Relaxed structures from a DFT study of Ni on Mo's site in free-standing monolayer 2H-MoS2

They can include metastable forms and reference structures, such as a clean host or a free molecule. Learned potentials proposed many of the starting structures, and made any amorphous part.

A slab (Mo35NiS72, charge -2), relaxed in HSE06:
108
Lattice="18.902 0 0 -9.451 16.3696 0 0 0 19" pbc="T T F"
S -1.564 4.568 7.945
S 1.598 4.604 7.939
S -0.001 7.29 7.95
S 3.154 7.293 7.949
S -1.579 10.002 7.949
S 1.561 10 7.948
S 4.705 9.995 7.948
S -6.279 12.732 7.945
S -3.139 12.724 7.95
S -0.01 12.722 7.948
S 3.112 12.71 7.944
S 1.558 15.447 7.948
S 7.724 15.37 7.943
S -4.668 15.452 7.94
S -1.559 15.455 7.949
S 0.038 1.845 8.01
S 3.186 1.84 7.961
S 6.327 1.827 7.954
S 9.467 1.82 7.954
S 12.613 1.813 7.954
S 15.781 1.78 7.969
S 14.192 4.537 7.956
S 4.746 4.565 7.954
S 7.893 4.557 7.955
S 11.042 4.55 7.955
S -3.148 7.278 7.952
S 6.31 7.288 7.954
S 9.462 7.286 7.955
S 12.609 7.279 7.954
S -4.722 10.004 7.952
S 7.876 10.014 7.954
S 11.026 10.02 7.956
S 6.241 12.692 7.951
S 9.432 12.772 7.969
S 4.663 15.428 7.951
S -7.84 15.48 8.012
Mo 6.335 -0.001 9.5
Ni 0.615 0.359 9.499
Mo 4.759 2.748 9.5
Mo 7.898 2.735 9.5
Mo 11.04 2.729 9.5
Mo 14.191 2.714 9.5
Mo -1.568 2.771 9.5
Mo 1.621 2.828 9.5
Mo -3.139 5.464 9.5
Mo 0.011 5.485 9.5
Mo 3.167 5.488 9.5
Mo 6.318 5.471 9.5
Mo 9.467 5.465 9.5
Mo 12.616 5.458 9.5
Mo -4.72 8.188 9.5
Mo -1.576 8.191 9.5
Mo 1.572 8.193 9.5
Mo 4.723 8.189 9.5
Mo 7.884 8.195 9.5
Mo 11.035 8.195 9.5
Mo -6.289 10.919 9.5
Mo -3.146 10.91 9.5
Mo -0.01 10.908 9.5
Mo 3.127 10.901 9.5
Mo 6.27 10.888 9.5
Mo 9.447 10.93 9.5
Mo -7.839 13.623 9.5
Mo -4.697 13.637 9.5
Mo -1.571 13.635 9.5
Mo 1.553 13.627 9.5
Mo 4.666 13.606 9.5
Mo 7.789 13.616 9.501
Mo 6.239 16.303 9.501
Mo -6.195 16.36 9.5
Mo 0.003 16.365 9.5
Mo 3.115 16.355 9.5
S 0.038 1.844 10.988
S 3.186 1.84 11.038
S 6.326 1.827 11.047
S 9.467 1.82 11.047
S 12.613 1.813 11.047
S 15.781 1.781 11.031
S 14.192 4.538 11.044
S 4.746 4.565 11.047
S 7.893 4.557 11.046
S 11.042 4.55 11.046
S -3.148 7.278 11.049
S 6.31 7.288 11.047
S 9.462 7.286 11.046
S 12.609 7.279 11.047
S -4.722 10.004 11.049
S 7.876 10.014 11.047
S 11.026 10.02 11.044
S 9.433 12.772 11.032
S 4.662 15.428 11.05
S -7.841 15.481 10.987
S -1.563 4.568 11.055
S 1.598 4.604 11.061
S -0.001 7.29 11.051
S 3.154 7.293 11.052
S -1.579 10.002 11.051
S 1.561 10 11.052
S 4.705 9.995 11.053
S -6.279 12.732 11.055
S -3.139 12.724 11.051
S -0.011 12.722 11.052
S 3.112 12.71 11.057
S 6.241 12.692 11.05
S 1.558 15.447 11.053
S 7.724 15.37 11.059
S -4.668 15.452 11.06
S -1.559 15.455 11.052

A slab (Mo35NiS72, charge -2, net moment 2 μB), relaxed in HSE06:
108
Lattice="18.902 0 0 -9.451 16.3696 0 0 0 19" pbc="T T F"
S -1.567 4.574 7.942
S 1.582 4.561 7.947
S 3.147 7.281 7.948
S -1.576 10.004 7.949
S 1.565 10.001 7.948
S 4.711 9.996 7.949
S -6.281 12.731 7.948
S -0.007 12.725 7.949
S 3.124 12.716 7.947
S 6.26 12.708 7.945
S 4.674 15.431 7.942
S -4.7 15.457 7.944
S -1.569 15.454 7.949
S 1.56 15.451 7.95
S 0.006 1.81 7.994
S 3.169 1.827 7.954
S 6.313 1.818 7.955
S 9.457 1.818 7.953
S 12.608 1.815 7.954
S 15.779 1.797 7.973
S 11.033 4.548 7.954
S 14.186 4.543 7.954
S 4.73 4.557 7.954
S 7.881 4.551 7.954
S -3.149 7.282 7.952
S 0.001 7.285 7.95
S 6.302 7.281 7.953
S 9.454 7.282 7.954
S 12.604 7.278 7.953
S -4.721 10.005 7.951
S 7.874 10.013 7.954
S 11.027 10.015 7.955
S -3.143 12.728 7.951
S 9.452 12.762 7.966
S 7.789 15.42 7.955
S -7.864 15.472 7.986
Mo 3.218 0.023 9.502
Mo 4.741 2.737 9.5
Mo 7.886 2.73 9.499
Mo 11.033 2.727 9.499
Mo 14.185 2.724 9.5
Mo -1.556 2.787 9.501
Mo 1.628 2.761 9.501
Mo -3.145 5.468 9.5
Mo 0.003 5.474 9.5
Mo 3.149 5.474 9.499
Mo 6.306 5.465 9.499
Mo 9.456 5.461 9.499
Mo 12.608 5.458 9.499
Mo -4.722 8.189 9.499
Mo -1.574 8.192 9.499
Mo 1.573 8.19 9.499
Mo 4.719 8.186 9.498
Mo 7.877 8.192 9.499
Mo 11.03 8.191 9.499
Mo -6.289 10.915 9.5
Mo -3.145 10.911 9.499
Mo -0.005 10.91 9.499
Mo 3.134 10.904 9.499
Mo 6.278 10.9 9.499
Mo 9.45 10.925 9.499
Mo -7.834 13.638 9.5
Mo -4.709 13.638 9.5
Mo -1.571 13.637 9.499
Mo 1.559 13.631 9.499
Mo 4.685 13.619 9.5
Mo 7.816 13.6 9.5
Mo 6.22 16.321 9.501
Ni 9.383 16.283 9.514
Mo -3.131 16.359 9.5
Mo -0.002 16.365 9.499
Mo 3.126 16.357 9.5
S 0.006 1.813 11.01
S 3.17 1.828 11.048
S 6.314 1.818 11.045
S 9.457 1.818 11.046
S 12.607 1.815 11.045
S 15.778 1.798 11.028
S 11.032 4.548 11.044
S 14.185 4.544 11.045
S 4.73 4.558 11.044
S 7.881 4.551 11.044
S -3.149 7.282 11.047
S 0.001 7.285 11.048
S 3.147 7.282 11.049
S 6.302 7.282 11.044
S 9.454 7.282 11.044
S 12.604 7.278 11.045
S -4.721 10.005 11.048
S -1.576 10.004 11.049
S 1.566 10.001 11.049
S 4.711 9.996 11.049
S 7.874 10.013 11.044
S 11.027 10.014 11.044
S -3.143 12.728 11.048
S -0.007 12.724 11.05
S 9.452 12.761 11.034
S 7.787 15.418 11.049
S -7.861 15.471 11.02
S 1.56 15.451 11.049
S -1.567 4.576 11.058
S 1.583 4.563 11.053
S -6.281 12.73 11.052
S 3.123 12.715 11.051
S 6.26 12.707 11.054
S 4.673 15.431 11.058
S -4.699 15.457 11.057
S -1.569 15.454 11.051

A slab (Mo35NiS72, charge -1, net moment 5 μB), relaxed in HSE06:
108
Lattice="18.902 0 0 -9.451 16.3696 0 0 0 19" pbc="T T F"
S -1.577 4.571 7.947
S 1.574 4.572 7.947
S -6.28 12.718 7.947
S 6.278 12.718 7.947
S -4.705 15.447 7.947
S 4.702 15.447 7.947
S -0.001 1.842 7.97
S 3.137 1.811 7.962
S 6.298 1.816 7.954
S 9.45 1.817 7.953
S 12.601 1.816 7.954
S 15.762 1.811 7.961
S 4.722 4.546 7.954
S 7.874 4.546 7.954
S 11.026 4.546 7.954
S 14.177 4.546 7.954
S -3.151 7.281 7.951
S -0.001 7.287 7.951
S 3.149 7.281 7.951
S 6.299 7.275 7.953
S 9.45 7.275 7.954
S 12.601 7.275 7.953
S -4.721 10 7.951
S -1.574 10.004 7.95
S 1.571 10.004 7.95
S 4.718 10 7.951
S 7.873 10.004 7.953
S 11.026 10.004 7.954
S -3.141 12.725 7.951
S -0.001 12.728 7.95
S 3.138 12.725 7.951
S 9.45 12.744 7.961
S -7.857 15.448 7.97
S 7.853 15.447 7.969
S -1.571 15.456 7.951
S 1.568 15.456 7.951
Ni 18.9 -0.002 9.5
Mo 4.723 2.727 9.5
Mo 7.874 2.726 9.5
Mo 11.025 2.726 9.5
Mo 14.176 2.727 9.5
Mo -1.582 2.771 9.5
Mo 1.579 2.771 9.5
Mo -3.152 5.468 9.5
Mo -0.001 5.475 9.5
Mo 3.15 5.468 9.5
Mo 6.298 5.456 9.5
Mo 9.45 5.456 9.5
Mo 12.601 5.456 9.5
Mo -4.725 8.185 9.5
Mo -1.576 8.191 9.5
Mo 1.574 8.191 9.5
Mo 4.722 8.185 9.5
Mo 7.874 8.185 9.5
Mo 11.026 8.184 9.5
Mo -6.291 10.905 9.5
Mo -3.145 10.909 9.5
Mo -0.001 10.912 9.5
Mo 3.143 10.909 9.5
Mo 6.289 10.905 9.5
Mo 9.45 10.913 9.5
Mo -7.842 13.614 9.5
Mo -4.71 13.631 9.5
Mo -1.57 13.637 9.5
Mo 1.568 13.637 9.5
Mo 4.707 13.631 9.5
Mo 7.84 13.614 9.5
Mo -6.261 16.351 9.5
Mo -3.14 16.363 9.5
Mo -0.001 16.366 9.5
Mo 3.138 16.363 9.5
Mo 6.259 16.351 9.5
S -0.001 1.841 11.03
S 3.137 1.811 11.038
S 6.298 1.816 11.046
S 9.45 1.817 11.047
S 12.601 1.816 11.047
S 15.762 1.811 11.039
S 4.722 4.546 11.046
S 7.874 4.546 11.046
S 11.026 4.546 11.046
S 14.177 4.546 11.046
S -3.151 7.281 11.049
S -0.001 7.287 11.049
S 3.149 7.281 11.049
S 6.299 7.275 11.047
S 9.45 7.275 11.046
S 12.6 7.275 11.047
S -4.721 10 11.049
S -1.574 10.004 11.05
S 1.572 10.004 11.05
S 4.718 10 11.049
S 7.873 10.004 11.046
S 11.026 10.004 11.046
S -3.141 12.725 11.049
S -0.001 12.728 11.05
S 3.138 12.725 11.049
S 9.45 12.744 11.039
S -7.856 15.448 11.03
S 7.854 15.447 11.03
S -1.571 15.456 11.049
S 1.568 15.456 11.049
S -1.577 4.571 11.053
S 1.574 4.571 11.053
S -6.28 12.718 11.053
S 6.278 12.718 11.053
S -4.705 15.447 11.053
S 4.702 15.447 11.053

A slab (Mo35NiS72, charge -2, net moment 4 μB), relaxed in HSE06:
108
Lattice="18.902 0 0 -9.451 16.3696 0 0 0 19" pbc="T T F"
S -1.576 4.599 7.945
S 1.577 4.599 7.945
S 0 7.306 7.949
S -4.718 10.001 7.95
S 4.718 10.001 7.95
S -6.293 12.713 7.944
S 6.292 12.713 7.943
S -4.724 15.443 7.949
S 4.725 15.443 7.948
S 3.121 1.804 7.968
S 6.289 1.811 7.956
S 9.451 1.812 7.954
S 12.613 1.811 7.955
S 15.782 1.804 7.966
S 0.001 1.918 7.951
S 4.717 4.542 7.955
S 7.872 4.537 7.956
S 11.03 4.538 7.955
S 14.185 4.542 7.954
S -3.149 7.292 7.95
S 3.15 7.292 7.951
S 6.296 7.267 7.955
S 9.451 7.264 7.955
S 12.606 7.267 7.954
S -1.573 10.014 7.95
S 1.573 10.013 7.95
S 7.867 9.988 7.956
S 11.035 9.988 7.956
S -3.147 12.728 7.953
S 0 12.733 7.951
S 3.147 12.728 7.952
S 9.451 12.697 7.953
S -7.906 15.447 7.99
S 7.907 15.446 7.99
S -1.576 15.455 7.953
S 1.576 15.455 7.953
Ni 0 0.137 9.5
Mo 4.713 2.722 9.501
Mo 7.872 2.719 9.501
Mo 11.03 2.719 9.5
Mo 14.189 2.722 9.5
Mo -1.573 2.804 9.5
Mo 1.573 2.805 9.501
Mo 6.295 5.448 9.501
Mo 9.451 5.445 9.5
Mo 12.607 5.448 9.5
Mo -3.151 5.482 9.5
Mo 0 5.501 9.5
Mo 3.151 5.482 9.501
Mo -4.722 8.188 9.5
Mo -1.575 8.203 9.5
Mo 1.574 8.203 9.501
Mo 4.722 8.188 9.501
Mo 7.871 8.17 9.501
Mo 11.031 8.17 9.5
Mo -6.284 10.902 9.5
Mo -3.146 10.911 9.5
Mo 0 10.92 9.5
Mo 3.146 10.911 9.5
Mo 6.283 10.902 9.5
Mo 9.451 10.886 9.5
Mo -4.721 13.629 9.501
Mo -1.572 13.637 9.5
Mo 1.572 13.637 9.5
Mo 4.721 13.629 9.5
Mo 7.876 13.563 9.5
Mo 11.025 13.563 9.5
Mo -6.285 16.336 9.501
Mo 6.286 16.336 9.499
Mo -3.152 16.358 9.501
Mo 0 16.363 9.5
Mo 3.152 16.358 9.5
S 3.12 1.804 11.033
S 6.289 1.811 11.045
S 9.451 1.812 11.046
S 12.613 1.811 11.044
S 15.781 1.804 11.033
S 0 1.918 11.049
S 4.717 4.542 11.047
S 7.872 4.537 11.046
S 11.03 4.537 11.045
S 14.185 4.542 11.045
S 6.296 7.267 11.047
S 9.451 7.264 11.046
S 12.606 7.267 11.046
S 7.867 9.988 11.045
S 11.035 9.988 11.045
S -3.147 12.728 11.048
S 0 12.734 11.05
S 3.147 12.728 11.047
S 9.451 12.698 11.048
S -7.906 15.447 11.01
S 7.907 15.446 11.009
S -1.576 15.455 11.048
S 1.576 15.455 11.047
S -1.577 4.598 11.055
S 1.576 4.599 11.056
S -3.15 7.291 11.05
S 0 7.306 11.052
S 3.149 7.292 11.051
S -4.718 10.001 11.051
S -1.573 10.014 11.051
S 1.573 10.014 11.051
S 4.718 10.001 11.051
S -6.293 12.713 11.057
S 6.292 12.713 11.056
S -4.724 15.443 11.053
S 4.725 15.444 11.051

A slab (Mo35NiS72, charge +2), relaxed in rev-vdW-DF2:
108
Lattice="19.0201 0 0 -9.5101 16.4719 0 0 0 19" pbc="T T F"
S 7.683 15.419 7.761
S 6.273 12.739 7.934
S 4.655 15.533 7.933
S 6.344 1.84 8.044
S 9.507 1.835 8.013
S 12.674 1.839 7.982
S 15.883 1.847 7.955
S -1.555 4.57 8.039
S 4.765 4.573 8.044
S 7.93 4.578 8.019
S 11.098 4.581 8.002
S 14.273 4.582 7.997
S -3.166 7.315 8.02
S 0.002 7.31 8.035
S 3.17 7.309 8.031
S 6.343 7.315 8.013
S 9.517 7.321 8.002
S 12.684 7.324 8.004
S 1.57 10.05 8.019
S 4.737 10.042 7.999
S -4.758 10.073 8.021
S -1.594 10.061 8.026
S 7.931 10.057 7.984
S 11.105 10.07 7.999
S -6.33 12.839 8.041
S -3.179 12.818 8.036
S -0.022 12.806 8.019
S 3.126 12.786 7.98
S 9.541 12.833 7.959
S -1.595 15.562 8.031
S 1.555 15.553 7.999
S 3.179 1.835 8.092
S 1.599 4.563 8.06
S -4.758 15.574 8.061
S 0.025 1.725 8.189
S -8.002 15.63 8.19
Mo 7.873 13.722 9.425
Mo 6.309 16.428 9.419
Mo 14.277 2.733 9.546
Mo 9.506 10.998 9.548
Mo 4.727 13.71 9.516
Mo 6.354 0.013 9.617
Mo 9.512 0.006 9.586
Mo 12.662 0.005 9.55
Mo 11.103 2.749 9.569
Mo -1.575 2.755 9.614
Mo 4.779 2.759 9.632
Mo 7.94 2.754 9.596
Mo 0.011 5.489 9.617
Mo 3.188 5.495 9.617
Mo 6.356 5.499 9.596
Mo 9.52 5.496 9.577
Mo 12.686 5.491 9.571
Mo 15.85 5.477 9.587
Mo -1.589 8.23 9.596
Mo 1.586 8.23 9.599
Mo 4.761 8.234 9.586
Mo 7.933 8.241 9.57
Mo 11.098 8.241 9.572
Mo 14.26 8.233 9.583
Mo -3.177 10.981 9.597
Mo -0.007 10.977 9.591
Mo 3.162 10.975 9.572
Mo 6.336 10.964 9.55
Mo 12.669 10.987 9.589
Mo -7.912 13.73 9.616
Mo -4.75 13.737 9.619
Mo -1.589 13.729 9.6
Mo 1.576 13.723 9.572
Mo 3.215 0.008 9.675
Mo 1.615 2.779 9.674
Ni 0.341 0.195 9.842
S 7.998 15.599 10.91
S 12.695 1.828 11.127
S 15.856 1.763 11.091
S 11.106 4.577 11.143
S 14.262 4.552 11.138
S 9.517 7.329 11.143
S 12.675 7.317 11.146
S 4.76 10.075 11.141
S 7.93 10.08 11.128
S 11.073 10.074 11.14
S 3.176 12.814 11.128
S 6.342 12.832 11.068
S 9.455 12.85 11.095
S 4.776 15.549 11.067
S 1.595 15.556 11.141
S 6.378 1.844 11.187
S 9.533 1.838 11.155
S 0.027 1.892 11.237
S 3.22 1.859 11.235
S -1.593 4.582 11.177
S 1.607 4.623 11.212
S 4.786 4.601 11.187
S 7.949 4.589 11.161
S -3.181 7.313 11.156
S -0.003 7.33 11.175
S 3.184 7.337 11.172
S 6.358 7.337 11.155
S -4.767 10.06 11.157
S -1.59 10.063 11.164
S 1.587 10.07 11.158
S -6.338 12.8 11.179
S -3.163 12.803 11.176
S 0.005 12.811 11.158
S -7.856 15.549 11.239
S -4.702 15.552 11.213
S -1.563 15.56 11.172

A slab (Mo35NiS72, charge +1, net moment 1 μB), relaxed in rev-vdW-DF2:
108
Lattice="19.0201 0 0 -9.5101 16.4719 0 0 0 19" pbc="T T F"
S 9.511 7.297 7.85
S -4.745 10.046 7.84
S 4.741 10.044 7.839
S 7.916 10.031 7.823
S 11.103 10.032 7.823
S -6.303 12.771 7.796
S -3.159 12.809 7.837
S -0.002 12.816 7.848
S 3.153 12.807 7.837
S 6.294 12.762 7.795
S 9.509 12.764 7.777
S -7.874 15.505 7.77
S 7.851 15.488 7.762
S -4.745 15.565 7.833
S 4.738 15.56 7.836
S 6.326 1.846 7.874
S 9.512 1.836 7.866
S 12.7 1.845 7.878
S 3.125 1.866 7.917
S 15.904 1.859 7.922
S -1.565 4.551 7.949
S 1.567 4.556 7.945
S 4.746 4.572 7.885
S 7.923 4.568 7.868
S 11.101 4.567 7.87
S 14.278 4.567 7.888
S -3.162 7.309 7.874
S -0.001 7.31 7.887
S 3.161 7.311 7.871
S 6.333 7.3 7.856
S 12.688 7.299 7.858
S -1.582 10.06 7.855
S 1.578 10.059 7.855
S -1.585 15.569 7.855
S 1.583 15.568 7.856
S 0.004 1.691 8.14
Ni 9.49 15.992 9.173
Mo -7.896 13.689 9.333
Mo 7.886 13.68 9.331
Mo 3.192 0.012 9.403
Mo 6.334 0.003 9.423
Mo 9.51 0.004 9.429
Mo 12.684 0.002 9.426
Mo 7.925 2.742 9.439
Mo 11.098 2.741 9.441
Mo 6.341 5.485 9.44
Mo 9.511 5.482 9.433
Mo 12.682 5.484 9.443
Mo -1.586 8.245 9.442
Mo 1.584 8.245 9.441
Mo 4.756 8.233 9.424
Mo 7.925 8.223 9.412
Mo 11.096 8.223 9.413
Mo 14.263 8.234 9.426
Mo -3.173 10.983 9.412
Mo -0.002 10.988 9.421
Mo 3.169 10.981 9.412
Mo 6.337 10.962 9.392
Mo 9.509 10.959 9.373
Mo 12.678 10.967 9.393
Mo -4.76 13.719 9.392
Mo -1.587 13.732 9.415
Mo 1.584 13.731 9.416
Mo 4.753 13.714 9.393
Mo 6.318 16.47 9.402
Mo 14.279 2.747 9.469
Mo 4.747 2.751 9.464
Mo 0.001 5.519 9.499
Mo 3.18 5.505 9.463
Mo 15.841 5.503 9.465
Mo -1.56 2.779 9.594
Mo 1.576 2.784 9.587
S -8.031 15.596 10.805
S 8.01 15.573 10.813
S -6.355 12.81 10.95
S 9.508 12.812 10.907
S 6.347 1.821 11.01
S 9.511 1.825 11.007
S 12.677 1.82 11.013
S 4.768 4.584 11.028
S 7.93 4.573 11.007
S 11.092 4.572 11.008
S 14.256 4.581 11.031
S -3.181 7.348 11.014
S 3.18 7.348 11.013
S 6.346 7.325 10.995
S 9.51 7.32 10.989
S 12.674 7.325 10.997
S 0 7.369 11.032
S -4.765 10.074 10.979
S -1.592 10.087 10.994
S 1.588 10.086 10.993
S 4.761 10.071 10.979
S 7.932 10.064 10.962
S 11.087 10.065 10.963
S -3.181 12.815 10.974
S -0.003 12.82 10.986
S 3.174 12.812 10.976
S 6.347 12.801 10.951
S -4.769 15.536 10.974
S 4.764 15.531 10.974
S -1.591 15.555 10.991
S 1.587 15.554 10.993
S 3.188 1.8 11.055
S 15.841 1.791 11.057
S -1.61 4.662 11.081
S 1.614 4.662 11.081
S 0.005 2.07 11.238

A slab (Mo35NiS72), relaxed in rev-vdW-DF2:
108
Lattice="19.0201 0 0 -9.5101 16.4719 0 0 0 19" pbc="T T F"
S 7.751 15.456 7.767
S 15.863 1.868 7.932
S 6.291 12.755 7.908
S 9.549 12.804 7.932
S 4.682 15.543 7.908
S 6.329 1.833 8.031
S 9.499 1.831 7.994
S 12.664 1.834 7.958
S -1.563 4.581 8.013
S 1.591 4.574 8.039
S 4.753 4.564 8.031
S 7.92 4.573 8.003
S 11.093 4.579 7.982
S 14.269 4.586 7.98
S -3.167 7.32 7.995
S 0 7.316 8.014
S 3.166 7.313 8.009
S 6.335 7.311 7.993
S 9.512 7.317 7.982
S 12.683 7.323 7.984
S 4.737 10.047 7.972
S -4.754 10.069 7.995
S -1.592 10.063 8
S 1.57 10.055 7.992
S 7.92 10.05 7.958
S 11.106 10.064 7.979
S -6.325 12.828 8.013
S -3.174 12.814 8.014
S -0.017 12.805 7.992
S 3.134 12.791 7.953
S -4.754 15.562 8.039
S -1.594 15.557 8.009
S 1.559 15.551 7.973
S 3.156 1.822 8.098
S 0.019 1.737 8.2
S -7.998 15.621 8.201
Mo 7.905 13.727 9.403
Mo 6.331 16.454 9.403
Mo 12.665 -0.002 9.522
Mo 11.097 2.746 9.546
Mo 14.259 2.734 9.522
Mo 12.681 5.491 9.55
Mo 7.926 8.237 9.546
Mo 11.096 8.236 9.549
Mo 3.163 10.979 9.544
Mo 6.331 10.969 9.521
Mo 9.497 10.981 9.522
Mo 1.58 13.721 9.544
Mo 4.736 13.715 9.487
Mo 6.355 0.001 9.598
Mo 9.513 -0.001 9.561
Mo 7.932 2.747 9.577
Mo 4.768 2.753 9.621
Mo 17.39 2.766 9.585
Mo -3.169 5.49 9.564
Mo 0.006 5.501 9.598
Mo 3.179 5.504 9.597
Mo 6.345 5.495 9.577
Mo 9.514 5.493 9.556
Mo -1.589 8.236 9.572
Mo 1.584 8.239 9.575
Mo 4.755 8.239 9.561
Mo 14.263 8.234 9.56
Mo -6.34 10.982 9.564
Mo -3.172 10.977 9.572
Mo -0.005 10.978 9.565
Mo -4.744 13.727 9.598
Mo -1.583 13.724 9.575
Mo 11.09 13.677 9.585
Mo 1.59 2.814 9.666
Mo -6.278 16.442 9.666
Ni 0.488 0.283 9.821
S 8.091 15.652 10.818
S 6.356 12.844 11.039
S 4.792 15.554 11.039
S 9.529 1.83 11.13
S 12.686 1.819 11.101
S 15.837 1.777 11.074
S 7.941 4.585 11.138
S 11.102 4.574 11.119
S 14.259 4.554 11.111
S -3.18 7.318 11.133
S 3.18 7.348 11.147
S 6.35 7.338 11.13
S 9.512 7.327 11.118
S 12.675 7.318 11.122
S -4.762 10.058 11.133
S -1.586 10.065 11.138
S 1.589 10.078 11.131
S 4.759 10.083 11.113
S 7.918 10.076 11.1
S 11.073 10.071 11.111
S 0.012 12.809 11.131
S 3.184 12.819 11.097
S 9.457 12.826 11.075
S -1.557 15.552 11.148
S 1.602 15.552 11.113
S 3.2 1.848 11.213
S 6.37 1.835 11.167
S 0.014 1.934 11.233
S -1.601 4.585 11.155
S 1.598 4.648 11.199
S 4.774 4.599 11.167
S -0.006 7.34 11.15
S -6.34 12.793 11.155
S -3.156 12.797 11.15
S -7.83 15.518 11.231
S -4.687 15.532 11.199

A slab (Mo35NiS72, charge -1, net moment 1 μB), relaxed in rev-vdW-DF2:
108
Lattice="19.0201 0 0 -9.5101 16.4719 0 0 0 19" pbc="T T F"
S 7.788 15.474 7.77
S 15.861 1.871 7.934
S 3.143 12.796 7.946
S 6.308 12.771 7.903
S 9.549 12.795 7.933
S 4.705 15.548 7.904
S 6.32 1.829 8.021
S 9.497 1.829 7.983
S 12.667 1.832 7.954
S -1.567 4.59 7.999
S 1.58 4.569 8.03
S 4.744 4.56 8.021
S 7.916 4.57 7.993
S 11.093 4.578 7.975
S 14.271 4.589 7.974
S -3.165 7.325 7.985
S 0 7.318 8.003
S 3.163 7.314 7.997
S 6.332 7.31 7.983
S 9.511 7.317 7.975
S 12.685 7.323 7.976
S -4.75 10.069 7.985
S -1.589 10.065 7.988
S 1.573 10.058 7.979
S 4.74 10.051 7.962
S 7.92 10.052 7.954
S 11.111 10.062 7.975
S -6.323 12.821 7.999
S -3.175 12.814 8.004
S -0.014 12.806 7.979
S -4.767 15.557 8.029
S -1.596 15.555 7.997
S 1.565 15.551 7.962
S 3.141 1.815 8.094
S -0.005 1.716 8.212
S -8.038 15.613 8.216
Mo 15.844 -0.002 9.408
Mo 7.923 13.714 9.411
Mo 11.094 2.743 9.536
Mo 14.257 2.739 9.519
Mo 9.511 5.49 9.546
Mo 12.681 5.492 9.541
Mo 4.753 8.24 9.549
Mo 7.923 8.234 9.537
Mo 11.097 8.235 9.542
Mo 3.164 10.98 9.532
Mo 6.328 10.975 9.514
Mo 9.501 10.974 9.519
Mo 1.581 13.722 9.532
Mo 4.746 13.72 9.48
Mo 0.002 16.468 9.549
Mo 3.16 16.464 9.513
Mo 4.758 2.748 9.611
Mo 7.926 2.743 9.565
Mo 17.375 2.791 9.583
Mo -3.166 5.501 9.556
Mo 0.002 5.505 9.589
Mo 3.171 5.505 9.585
Mo 6.339 5.492 9.565
Mo -4.754 8.237 9.55
Mo -1.588 8.242 9.561
Mo 1.584 8.244 9.562
Mo -6.33 10.98 9.556
Mo -3.168 10.977 9.561
Mo -0.002 10.981 9.551
Mo 11.097 13.649 9.582
Mo -4.745 13.722 9.589
Mo -1.581 13.722 9.562
Mo -3.16 16.466 9.585
Mo 1.58 2.817 9.662
Mo -6.285 16.434 9.661
Ni 0.489 0.291 9.834
S 8.128 15.671 10.814
S 6.36 12.848 11.036
S 4.799 15.556 11.035
S 9.525 1.827 11.117
S 12.683 1.817 11.09
S 15.828 1.778 11.072
S 7.935 4.581 11.125
S 11.1 4.572 11.107
S 14.26 4.561 11.103
S -3.177 7.326 11.124
S -0.005 7.346 11.138
S 3.177 7.349 11.134
S 6.345 7.335 11.117
S 9.51 7.325 11.108
S 12.677 7.318 11.112
S -4.755 10.058 11.124
S -1.582 10.069 11.127
S 1.591 10.081 11.118
S 4.758 10.085 11.102
S 7.915 10.073 11.091
S 11.08 10.067 11.103
S -3.153 12.796 11.138
S 0.014 12.81 11.118
S 3.187 12.821 11.084
S 9.453 12.813 11.075
S -1.559 15.55 11.134
S 1.603 15.55 11.101
S 3.19 1.842 11.203
S 6.363 1.829 11.153
S 0 1.939 11.23
S -1.605 4.601 11.157
S 4.766 4.596 11.153
S 1.592 4.651 11.191
S -6.332 12.784 11.157
S -7.842 15.507 11.226
S -4.691 15.527 11.19
